Relaxed structures from a DFT study of the etch step (*O)SiF3 + CF4(g) → *OCF3 + SiF4(g) (CF4 breaking the last Si-O back bond; once the site has reacted with 2 HF) on α-cristobalite SiO2(101) with 4.9 F per nm²

They can include metastable forms, forms that only their symmetry keeps from distorting, and reference structures, such as a clean host or a free molecule. Many lattices were held, and may come from another functional. Learned potentials proposed many of the starting structures, and made any amorphous part.

A slab (1 C, 10 F, 10 H, 56 O and 31 Si atoms), relaxed in r2SCAN+rVV10 with the first 40 atoms held:
108
Lattice="12.8567 0 0 -2.0524 12.6918 0 0 0 25" pbc="T T F"
H 7.08 2.814 6
H 3.353 5.987 6
H -0.375 9.16 6
H 8.755 12.333 6
H 1.73 0.184 6.474
H 10.859 3.357 6.474
H 7.132 6.53 6.474
H 3.405 9.703 6.474
O 5.86 1.102 7.332
O 2.133 4.275 7.332
O 11.262 7.448 7.332
O 7.535 10.621 7.332
Si 6.589 2.542 7.355
Si 2.862 5.715 7.355
Si -0.866 8.888 7.355
Si 8.264 12.061 7.355
Si 2.254 0.295 7.843
O 9.267 0.518 7.774
Si 11.383 3.467 7.843
O 5.539 3.691 7.774
Si 7.656 6.64 7.843
O 1.812 6.864 7.774
Si 3.929 9.813 7.843
O 10.941 10.037 7.774
O 0 2.816 7.898
O 9.129 5.989 7.898
O 5.402 9.162 7.898
O 1.675 12.335 7.898
Si 5.232 0.017 8.345
O 2.383 1.84 8.29
Si 1.505 3.19 8.345
O 11.512 5.013 8.29
Si 10.634 6.363 8.345
O 7.785 8.186 8.29
Si 6.907 9.536 8.345
O 4.058 11.358 8.29
O 7.806 2.577 8.414
O 4.078 5.75 8.414
O 0.351 8.923 8.414
O 9.481 12.096 8.414
Si 9.103 1.718 8.839
Si 5.377 4.893 8.844
Si 1.651 8.066 8.845
Si 10.78 11.238 8.846
O 10.408 2.674 8.871
O 6.685 5.841 8.868
O 2.955 9.018 8.866
O -0.775 12.196 8.867
O 5.25 0.649 9.833
O 1.539 3.855 9.817
O 10.662 6.995 9.833
O 6.944 10.163 9.83
O 8.91 1.121 10.334
O 5.173 4.293 10.331
O 1.45 7.468 10.33
O 10.589 10.646 10.333
Si 4.656 0.388 11.313
O 0.336 2.135 11.342
Si 1.012 3.599 11.316
Si 10.114 6.76 11.332
O 5.779 8.33 11.282
Si 6.344 9.856 11.306
O 1.899 11.631 11.323
O 9.36 5.327 11.356
O 3.555 1.537 11.645
O -0.068 4.721 11.728
O 9.08 7.93 11.73
O 5.099 10.796 11.661
O 11.072 0.658 11.803
Si 9.61 1.315 11.765
Si 5.798 4.4 11.816
Si 2.081 7.627 11.813
Si -1.652 10.8 11.821
O 7.283 3.758 11.854
O 3.556 6.973 11.857
O -0.194 10.114 11.901
H 5.157 11.671 12.066
O 9.7 2.857 12.217
O 2.211 9.175 12.239
O -1.463 12.357 12.221
Si 12.569 1.003 12.295
Si 8.773 4.176 12.308
O 5.903 5.925 12.313
Si 5.07 7.306 12.296
Si 1.318 10.506 12.316
O 5.83 0.422 12.431
O 2.248 3.694 12.355
O 11.341 6.794 12.38
O 7.569 9.989 12.362
Si 3.471 2.721 12.74
O 8.646 0.462 12.799
H 6.101 1.256 12.829
O 4.869 3.522 12.806
Si -0.217 5.933 12.791
O 1.105 6.845 12.831
Si 8.874 9.145 12.78
O 10.182 10.084 12.837
F 5.089 7.913 13.748
F 12.547 1.541 13.773
F 8.775 4.689 13.793
F 1.336 11.066 13.786
C 8.494 0.684 14.113
F 3.22 2.112 14.164
F -0.436 5.343 14.228
F 8.658 8.55 14.217
F 7.651 1.729 14.323
F 9.652 0.985 14.715
F 5.918 12.308 14.695

A slab (1 C, 10 F, 10 H, 56 O and 31 Si atoms), relaxed in r2SCAN+rVV10 with the first 40 atoms held:
108
Lattice="12.8567 0 0 -2.0524 12.6918 0 0 0 25" pbc="T T F"
H 7.08 2.814 6
H 3.353 5.987 6
H -0.375 9.16 6
H 8.755 12.333 6
H 1.73 0.184 6.474
H 10.859 3.357 6.474
H 7.132 6.53 6.474
H 3.405 9.703 6.474
O 5.86 1.102 7.332
O 2.133 4.275 7.332
O 11.262 7.448 7.332
O 7.535 10.621 7.332
Si 6.589 2.542 7.355
Si 2.862 5.715 7.355
Si -0.866 8.888 7.355
Si 8.264 12.061 7.355
Si 2.254 0.295 7.843
O 9.267 0.518 7.774
Si 11.383 3.467 7.843
O 5.539 3.691 7.774
Si 7.656 6.64 7.843
O 1.812 6.864 7.774
Si 3.929 9.813 7.843
O 10.941 10.037 7.774
O 0 2.816 7.898
O 9.129 5.989 7.898
O 5.402 9.162 7.898
O 1.675 12.335 7.898
Si 5.232 0.017 8.345
O 2.383 1.84 8.29
Si 1.505 3.19 8.345
O 11.512 5.013 8.29
Si 10.634 6.363 8.345
O 7.785 8.186 8.29
Si 6.907 9.536 8.345
O 4.058 11.358 8.29
O 7.806 2.577 8.414
O 4.078 5.75 8.414
O 0.351 8.923 8.414
O 9.481 12.096 8.414
Si 9.101 1.718 8.839
Si 5.377 4.893 8.844
Si 1.651 8.065 8.843
Si 10.78 11.238 8.847
O 10.408 2.672 8.87
O 6.684 5.843 8.867
O 2.954 9.018 8.867
O -0.776 12.196 8.866
O 5.266 0.639 9.841
O 1.539 3.846 9.823
O 10.654 6.994 9.834
O 6.946 10.164 9.83
O 8.893 1.118 10.327
O 5.173 4.292 10.327
O 1.442 7.463 10.324
O 10.594 10.645 10.335
O 1.764 11.641 11.226
Si 4.588 0.373 11.279
O 0.273 2.149 11.325
Si 0.983 3.599 11.314
Si 10.092 6.766 11.33
O 5.728 8.336 11.252
Si 6.311 9.853 11.29
O 9.339 5.334 11.36
O 3.516 1.55 11.601
O 5.066 10.802 11.63
O -0.077 4.748 11.709
O 9.062 7.945 11.716
O 11.035 0.648 11.819
Si 9.575 1.312 11.766
Si 5.781 4.406 11.821
Si 2.058 7.639 11.81
Si -1.692 10.814 11.84
O 7.264 3.771 11.879
O 3.527 6.979 11.882
H 5.147 11.717 11.93
O -0.249 10.104 11.987
O 9.684 2.857 12.205
O 2.186 9.2 12.2
O -1.489 12.374 12.22
Si 12.531 1.016 12.291
Si 8.758 4.177 12.314
O 5.89 5.94 12.301
Si 5.05 7.313 12.29
Si 1.28 10.52 12.276
O 5.767 0.419 12.396
O 2.194 3.661 12.384
O 11.314 6.803 12.384
O 7.511 9.971 12.375
Si 3.454 2.715 12.721
O 8.593 0.458 12.772
O 4.809 3.574 12.8
Si -0.238 5.947 12.784
O 1.071 6.878 12.832
Si 8.832 9.146 12.778
O 10.115 10.119 12.84
H 5.553 0.198 13.309
F 5.094 7.94 13.733
F 1.431 11.147 13.72
F 12.521 1.561 13.767
F 8.788 4.688 13.801
C 8.619 0.401 14.112
F 3.25 2.048 14.131
F -0.447 5.341 14.215
F 8.634 8.534 14.21
F 5.614 12.252 14.531
F 7.744 12.655 14.577
F 8.384 1.602 14.665

A slab (1 C, 10 F, 10 H, 56 O and 31 Si atoms), relaxed in r2SCAN+rVV10 with the first 40 atoms held:
108
Lattice="12.8567 0 0 -2.0524 12.6918 0 0 0 25" pbc="T T F"
H 7.08 2.814 6
H 3.353 5.987 6
H -0.375 9.16 6
H 8.755 12.333 6
H 1.73 0.184 6.474
H 10.859 3.357 6.474
H 7.132 6.53 6.474
H 3.405 9.703 6.474
O 5.86 1.102 7.332
O 2.133 4.275 7.332
O 11.262 7.448 7.332
O 7.535 10.621 7.332
Si 6.589 2.542 7.355
Si 2.862 5.715 7.355
Si -0.866 8.888 7.355
Si 8.264 12.061 7.355
Si 2.254 0.294 7.843
O 9.266 0.518 7.774
Si 11.383 3.467 7.843
O 5.539 3.691 7.774
Si 7.656 6.64 7.843
O 1.812 6.864 7.774
Si 3.929 9.813 7.843
O 10.942 10.037 7.774
O 0 2.816 7.898
O 9.129 5.989 7.898
O 5.402 9.162 7.898
O 1.675 12.335 7.898
Si 5.232 0.017 8.345
O 2.383 1.84 8.29
Si 1.505 3.19 8.345
O 11.512 5.013 8.29
Si 10.634 6.363 8.345
O 7.785 8.186 8.29
Si 6.907 9.536 8.345
O 4.058 11.358 8.29
O 7.806 2.577 8.414
O 4.078 5.75 8.414
O 0.351 8.923 8.414
O 9.48 12.096 8.414
Si 9.102 1.719 8.841
Si 5.377 4.891 8.848
Si 1.651 8.065 8.844
Si 10.78 11.238 8.846
O 10.409 2.672 8.872
O 6.683 5.844 8.867
O 2.956 9.018 8.868
O -0.775 12.195 8.868
O 5.256 0.65 9.83
O 1.55 3.843 9.823
O 10.667 6.994 9.834
O 6.926 10.182 9.828
O 8.902 1.128 10.336
O 5.185 4.293 10.335
O 1.449 7.469 10.329
O 10.584 10.639 10.331
O 5.836 8.273 11.241
Si 4.691 0.365 11.32
O 0.342 2.105 11.324
Si 1.039 3.561 11.325
Si 10.15 6.727 11.339
Si 6.389 9.8 11.301
O 1.921 11.602 11.295
O 9.415 5.287 11.357
O 3.567 1.47 11.709
O 5.189 10.82 11.683
O 11.077 0.631 11.785
Si 9.617 1.294 11.764
O 7.309 3.753 11.838
Si 5.814 4.37 11.825
O -0.037 4.686 11.75
O 3.582 6.966 11.814
Si 2.103 7.613 11.802
O 9.103 7.876 11.765
Si -1.642 10.78 11.814
O -0.183 10.092 11.873
H 6.746 0.249 12.207
O 9.721 2.829 12.235
O 2.235 9.162 12.238
O -1.458 12.332 12.228
Si 12.573 0.981 12.284
Si 8.795 4.15 12.309
O 5.923 5.9 12.332
Si 5.097 7.273 12.263
Si 1.325 10.49 12.289
O 5.845 0.516 12.43
O 2.266 3.63 12.368
O 11.39 6.777 12.37
O 7.594 9.926 12.373
H 4.896 10.806 12.602
O 8.633 0.444 12.775
Si 3.507 2.679 12.778
O 4.866 3.536 12.816
Si -0.177 5.909 12.796
O 1.149 6.819 12.83
Si 8.91 9.099 12.804
O 10.208 10.048 12.837
F 5.096 7.96 13.685
F 12.539 1.529 13.758
F 8.789 4.675 13.791
F 1.345 11.051 13.76
C 8.733 0.271 14.106
F 3.25 2.113 14.217
F -0.402 5.344 14.241
F 8.696 8.534 14.252
F 5.874 11.961 14.473
F 7.93 12.651 14.48
F 8.367 1.369 14.773

A slab (1 C, 10 F, 10 H, 56 O and 31 Si atoms), relaxed in r2SCAN+rVV10 with the first 40 atoms held:
108
Lattice="12.8567 0 0 -2.0524 12.6918 0 0 0 25" pbc="T T F"
H 7.08 2.814 6
H 3.353 5.987 6
H -0.375 9.16 6
H 8.755 12.333 6
H 1.73 0.184 6.474
H 10.859 3.357 6.474
H 7.132 6.53 6.474
H 3.405 9.703 6.474
O 5.86 1.102 7.332
O 2.133 4.275 7.332
O 11.262 7.448 7.332
O 7.535 10.621 7.332
Si 6.589 2.542 7.355
Si 2.862 5.715 7.355
Si -0.866 8.888 7.355
Si 8.264 12.061 7.355
Si 2.254 0.295 7.843
O 9.267 0.518 7.774
Si 11.383 3.467 7.843
O 5.539 3.691 7.774
Si 7.656 6.64 7.843
O 1.812 6.864 7.774
Si 3.929 9.813 7.843
O 10.941 10.037 7.774
O 0 2.816 7.898
O 9.129 5.989 7.898
O 5.402 9.162 7.898
O 1.675 12.335 7.898
Si 5.232 0.017 8.345
O 2.383 1.84 8.29
Si 1.505 3.19 8.345
O 11.512 5.013 8.29
Si 10.634 6.363 8.345
O 7.785 8.186 8.29
Si 6.907 9.536 8.345
O 4.058 11.358 8.29
O 7.806 2.577 8.414
O 4.078 5.75 8.414
O 0.351 8.923 8.414
O 9.481 12.096 8.414
Si 9.101 1.719 8.841
Si 5.377 4.891 8.848
Si 1.651 8.066 8.844
Si 10.78 11.238 8.845
O 10.408 2.671 8.871
O 6.683 5.844 8.866
O 2.956 9.018 8.867
O -0.775 12.195 8.867
O 5.258 0.648 9.83
O 1.551 3.844 9.822
O 10.666 6.992 9.834
O 6.925 10.182 9.828
O 8.894 1.126 10.336
O 5.186 4.293 10.335
O 1.451 7.469 10.33
O 10.585 10.641 10.331
O 5.832 8.266 11.227
Si 4.697 0.362 11.321
O 0.36 2.096 11.324
Si 1.046 3.558 11.325
Si 10.15 6.719 11.338
Si 6.386 9.792 11.296
O 1.926 11.599 11.296
O 9.421 5.276 11.352
O 3.575 1.467 11.712
O 5.186 10.81 11.683
O 11.088 0.632 11.753
Si 9.623 1.284 11.758
O 7.31 3.75 11.835
Si 5.817 4.368 11.824
O -0.035 4.676 11.754
O 3.582 6.963 11.82
Si 2.102 7.611 11.804
O 9.1 7.863 11.768
Si -1.643 10.775 11.816
O -0.182 10.089 11.874
H 6.75 0.225 12.221
O 9.719 2.817 12.235
O 2.234 9.16 12.242
O -1.46 12.325 12.24
Si 12.576 0.977 12.277
Si 8.798 4.141 12.306
O 5.926 5.898 12.332
Si 5.099 7.27 12.259
Si 1.325 10.489 12.29
O 5.852 0.512 12.431
O 2.273 3.63 12.367
O 11.39 6.768 12.37
O 7.59 9.913 12.37
H 4.874 10.77 12.595
O 8.667 0.418 12.784
Si 3.512 2.677 12.779
O 4.869 3.536 12.816
Si -0.177 5.902 12.797
O 1.147 6.815 12.828
Si 8.907 9.09 12.803
O 10.207 10.036 12.832
F 12.516 1.529 13.749
F 5.106 7.967 13.676
F 8.792 4.668 13.787
F 1.345 11.053 13.76
C 8.851 0.141 14.089
F 3.253 2.112 14.218
F -0.402 5.339 14.243
F 8.693 8.529 14.253
F 8.022 12.337 14.333
F 5.899 11.918 14.465
F 8.693 1.225 14.851
